Relaxed surfaces of C3Si2Ti (R3m)

Miller indices refer to the conventional cell with roughly a = 3.1 Å, c = 22.6 Å. A slab's termination, or an adsorbate's site, needn't be the most stable one. Unless it was free, the lattice is the bulk crystal's, which may come from another functional.

A (10-14) slab (30 C, 20 Si and 10 Ti atoms), relaxed in r2SCAN with the first 24 atoms held:
60
Lattice="6.1646 0 0 0 8.4736 0 0 0 26.8123" pbc="T T F"
Si 1.541 6.597 11.172
Si 4.623 6.597 11.172
Si 0 3.94 11.421
Si 3.082 3.94 11.421
C 0 7.595 11.691
C 3.082 7.595 11.691
Ti 1.541 1.046 11.781
Ti 4.623 1.046 11.781
C 1.541 4.905 11.956
C 4.623 4.905 11.956
C 0 2.269 12.195
C 3.082 2.269 12.195
Si 0 7.718 13.595
Si 3.082 7.718 13.595
Si 1.541 5.061 13.844
Si 4.623 5.061 13.844
C 1.541 0.243 14.113
C 4.623 0.243 14.113
Ti 0 2.167 14.203
Ti 3.082 2.167 14.203
C 0 6.026 14.378
C 3.082 6.026 14.378
C 1.541 3.39 14.617
C 4.623 3.39 14.617
C 4.634 1.033 8.413
Si 6.155 5.541 8.482
Si 3.07 5.571 9.014
Si 4.657 2.784 9.064
C 1.55 6.516 9.267
C 4.599 6.496 9.275
Ti 6.147 8.235 9.343
Si 1.512 2.796 9.378
C 3.089 3.765 9.409
Ti 3.125 8.287 9.373
C 6.16 3.807 9.456
C 1.529 1.06 9.588
C 4.641 1.126 9.856
Si 1.54 0.407 16.028
Si 4.624 0.368 16.045
Si 3.105 6.172 16.281
Si 6.142 6.171 16.281
C 3.088 1.393 16.513
C 6.158 1.393 16.517
Ti 4.624 3.256 16.604
Ti 1.541 3.283 16.68
C 1.541 7.108 16.8
C 4.623 7.136 16.794
C 0 4.525 17.086
C 3.082 4.525 17.085
Si 0.015 1.579 18.55
Si 3.066 1.579 18.551
Si 1.542 7.689 18.581
Si 4.623 7.294 18.731
C 4.623 2.663 18.823
C 1.541 2.691 18.879
Ti 3.242 4.209 19.038
Ti 6.004 4.209 19.039
C 3.113 8.325 19.095
C 6.134 8.324 19.095
C 4.623 5.556 19.445

A (11-20) slab (21 C, 14 Si and 7 Ti atoms), relaxed in r2SCAN:
42
Lattice="5.3387 0 0 1.7796 7.6899 0 0 0 23.9469" pbc="T T F"
C 5.12 0.038 7.235
C 1.764 2.546 7.363
C 3.563 5.194 7.493
Ti 5.235 6.62 7.472
Si 5.521 1.722 7.59
Si 2.038 4.278 7.554
Ti 2.544 6.808 8.694
C 2.613 0.03 8.812
Si 2.7 1.875 8.839
C 6.22 5.15 8.841
C 4.466 2.529 8.88
Si 4.448 4.39 8.892
C 5.303 0.032 10.421
C 1.8 2.543 10.419
Si 1.822 4.418 10.444
Si 5.361 1.864 10.451
C 3.591 5.063 10.457
Ti 5.302 6.814 10.455
C 2.646 0.077 11.973
Si 2.687 1.915 11.973
C 4.473 2.534 11.973
Si 4.454 4.393 11.973
C 6.229 5.117 11.973
Ti 2.633 6.809 11.973
C 5.303 0.032 13.526
Si 5.361 1.864 13.496
C 1.8 2.543 13.528
Si 1.822 4.418 13.503
C 3.591 5.063 13.49
Ti 5.302 6.814 13.492
C 2.613 0.03 15.135
Si 2.7 1.875 15.108
C 4.466 2.529 15.067
Si 4.448 4.39 15.055
C 6.22 5.15 15.106
Ti 2.544 6.808 15.253
Si 5.521 1.722 16.357
Si 2.038 4.278 16.393
C 3.563 5.194 16.454
Ti 5.235 6.62 16.474
C 1.764 2.546 16.584
C 5.12 0.038 16.712

A (10-14) slab (15 C, 10 Si and 5 Ti atoms), relaxed in r2SCAN with the first 8 atoms held:
30
Lattice="3.0823 0 0 0 8.4736 0 0 0 25.4124" pbc="T T F"
C 0 6.258 10.795
Si 0 3.233 12.195
Si 1.541 0.577 12.444
C 1.541 4.232 12.713
Ti 0 6.156 12.803
C 0 1.541 12.978
C 1.541 7.379 13.217
Si 1.541 4.354 14.617
Si 0 0.992 7.244
C 1.541 1.993 7.863
Si 1.541 6.729 8.048
C 0 7.743 8.13
Ti 0 3.602 8.175
C 1.541 4.979 8.21
Si 1.541 2.086 9.785
Si 0 7.929 10.068
C 0 3.109 10.29
Ti 1.541 5.013 10.397
C 1.541 0.421 10.555
Si 0 1.691 14.878
C 0 5.357 15.09
Ti 1.541 7.257 15.264
C 1.541 2.649 15.367
C 0 0.04 15.679
Si 0 5.571 17.111
Si 1.541 2.859 17.312
C 1.541 6.616 17.408
C 0 3.825 17.61
Ti 0 8.263 17.668
C 1.541 1.133 18.004

A (10-17) slab (15 C, 10 Si and 5 Ti atoms), relaxed in r2SCAN with the first 12 atoms held:
30
Lattice="3.0823 0 0 -1.5411 9.8959 0 0 0 25.048" pbc="T T F"
C 0 5.695 10.598
Ti 0 1.911 11.373
C 1.541 3.198 11.475
Si 1.541 8.824 11.499
C 1.541 0.023 11.757
Si 0 6.309 12.39
C 1.541 7.375 12.672
Ti 1.541 3.591 13.447
C 0 4.878 13.549
Si 1.541 0.608 13.573
C 0 1.703 13.831
Si 1.541 7.99 14.465
Si 1.541 5.576 7.668
C 0 6.434 7.658
C 1.541 3.932 8.488
Si 0 2.957 8.7
C 0 1.288 9.202
Si 0 7.166 9.358
Ti 1.541 0.032 9.558
C 1.541 8.245 9.693
Si 1.541 4.653 10.394
C 0 9.043 14.697
Ti 0 5.211 15.492
Si 0.001 2.494 15.702
C 1.541 3.56 15.703
C 1.543 6.594 15.717
Si 0.002 9.797 16.491
C 0.001 0.92 16.568
Ti 1.546 7.244 17.595
C 0.005 8.396 17.666

A (11-26) slab (24 C, 16 Si and 8 Ti atoms), relaxed in r2SCAN with the first 19 atoms held:
48
Lattice="5.3387 0 0 1.7796 8.2846 0 0 0 26.5908" pbc="T T F"
C 1.78 1.194 11.138
Ti 2.669 5.723 11.293
C 4.449 6.592 11.642
Si 1.78 2.925 11.832
C 3.559 3.564 12.088
Si 2.669 0.016 12.327
C 4.449 0.621 12.569
Ti 5.339 5.15 12.724
C 1.78 6.018 13.072
Si 4.449 2.351 13.263
C 0.89 2.99 13.519
Si 1.78 7.728 13.757
C 1.78 0.047 13.999
Ti 2.669 4.576 14.154
C 4.449 5.445 14.503
Si 1.78 1.778 14.693
C 3.559 2.417 14.949
Si 4.449 7.154 15.188
C 6.228 7.759 15.43
C 5.716 7.407 8.129
Si 5.588 1.384 8.302
C 1.701 2.421 8.345
Ti 2.443 6.79 8.484
C 4.543 7.797 8.535
Si 1.831 4.145 8.988
Si 2.651 1.254 9.402
C 3.519 4.862 9.386
C 4.409 1.802 9.695
Ti 5.228 6.008 9.84
C 1.819 7.211 10.202
Si 4.42 3.536 10.385
C 6.189 4.18 10.714
Si 5.333 0.605 10.925
Ti 5.351 3.992 15.613
Si 4.457 1.18 16.05
C 1.801 4.85 16.013
C 0.883 1.873 16.363
Si 1.796 6.561 16.68
Ti 2.734 3.306 16.841
C 3.554 7.214 16.889
C 4.392 4.235 17.581
Si 1.819 0.641 17.685
C 3.571 1.292 17.775
Si 4.64 5.976 17.76
Ti 5.233 2.459 18.172
C 6.217 6.606 18.306
Si 4.636 0.013 18.752
C 0.771 0.906 19.138

A (1 0 -1 10) slab (18 C, 12 Si and 6 Ti atoms), relaxed in r2SCAN with the first 16 atoms held:
36
Lattice="3.0823 0 0 0 11.7604 0 0 0 24.8378" pbc="T T F"
Si 0 0.866 10.417
C 1.541 1.965 10.506
Si 0 5.204 10.841
C 1.541 6.327 10.902
C 0 11.422 11.81
Ti 1.541 10.137 11.936
Si 1.541 2.886 12.162
C 0 3.984 12.251
Si 1.541 7.223 12.586
C 0 8.347 12.647
C 1.541 1.681 13.555
Ti 0 0.396 13.682
Si 0 4.905 13.908
C 1.541 6.004 13.997
Si 0 9.243 14.332
C 1.541 10.366 14.393
C 1.541 2.247 7.463
Si 0 1.417 7.594
C 0 7.198 8.391
Ti 1.541 6.018 8.616
C 0 11.644 8.626
Si 1.541 3.239 9.047
Si 1.541 10.696 8.961
C 0 4.317 9.186
C 1.541 9.348 10.019
Ti 0 8.011 10.127
Ti 1.541 2.319 15.416
C 0 3.727 15.372
Si 1.541 6.906 15.694
C 0 7.998 15.765
C 0 0.726 15.942
Si 1.541 11.427 16.129
C 1.541 5.739 17.078
Si 0 9.263 17.107
Ti 0 4.584 17.154
C 1.541 10.093 17.397

A (10-14) slab (45 C, 30 Si and 15 Ti atoms), relaxed in r2SCAN with the first 24 atoms held:
90
Lattice="9.0168 0 0 -3.161 8.6898 0 0 0 25.4124" pbc="T T F"
C 5.881 2.139 10.795
C 4.827 5.036 10.795
C 3.774 7.932 10.795
Si 3.038 1.105 12.195
Si 1.985 4.002 12.195
Si 0.931 6.898 12.195
Si 0.015 1.645 12.444
Si -1.039 4.542 12.444
Si -2.092 7.439 12.444
C 3.45 2.895 12.713
C 2.396 5.792 12.713
C 1.343 8.688 12.713
Ti 5.785 2.104 12.803
Ti 4.731 5.001 12.803
Ti 3.678 7.898 12.803
C 1.448 0.527 12.978
C 0.395 3.423 12.978
C -0.659 6.32 12.978
C 7.461 1.074 13.217
C 6.408 3.971 13.217
C 5.354 6.867 13.217
Si 4.619 0.04 14.617
Si 3.565 2.937 14.617
Si 2.512 5.833 14.617
Si 0.932 0.34 7.245
Si -0.122 3.235 7.24
Si -1.175 6.132 7.242
C 1.346 2.13 7.862
C 0.293 5.026 7.862
C -0.762 7.923 7.862
Si 6.85 0.852 8.047
Si 5.797 3.749 8.049
Si 4.742 6.645 8.044
C 7.277 2.647 8.13
C 6.223 5.544 8.13
C 5.17 8.44 8.129
C 5.206 0.254 8.211
Ti 3.384 1.232 8.173
C 4.153 3.15 8.21
Ti 2.329 4.127 8.174
C 3.098 6.047 8.209
Ti 1.276 7.023 8.174
Si 1.434 2.161 9.785
Si 0.38 5.058 9.784
Si -0.673 7.955 9.784
Si 7.452 2.711 10.068
Si 6.398 5.608 10.068
Si 5.344 8.504 10.068
C 2.923 1.063 10.29
C 1.868 3.96 10.29
C 0.815 6.856 10.289
Ti 5.238 0.266 10.392
Ti 4.184 3.161 10.393
Ti 3.131 6.058 10.392
C -0.131 1.592 10.555
C -1.185 4.49 10.555
C -2.238 7.386 10.555
Si 1.604 0.584 14.896
Si 0.509 3.469 14.883
Si -0.504 6.385 14.883
C 5.01 1.826 15.093
C 4.01 4.743 15.069
C 2.935 7.619 15.098
Ti 6.292 3.91 15.238
Ti 5.29 6.828 15.23
Ti 7.344 0.991 15.253
C 1.947 2.375 15.404
C 0.906 5.242 15.388
C -0.13 8.153 15.393
C 7.952 2.862 15.643
C 0.057 0.014 15.696
C -2.035 5.784 15.68
Si 5.149 1.882 17.098
Si 4.332 4.861 17.078
Si 3.137 7.696 17.118
Si 2.249 2.591 17.323
Si 1.271 5.336 17.295
C 6.722 0.809 17.424
C 5.741 3.696 17.405
C 4.739 6.658 17.407
Si 0.004 8.214 17.361
Ti 7.527 2.709 17.611
C 2.748 4.319 17.577
C 1.491 7.11 17.644
C 3.519 1.321 17.685
Ti 6.811 5.77 17.65
Ti 5.728 8.456 17.668
C 0.502 2.876 18.095
C -0.002 4.13 18.067
C -1.583 7.584 18.073
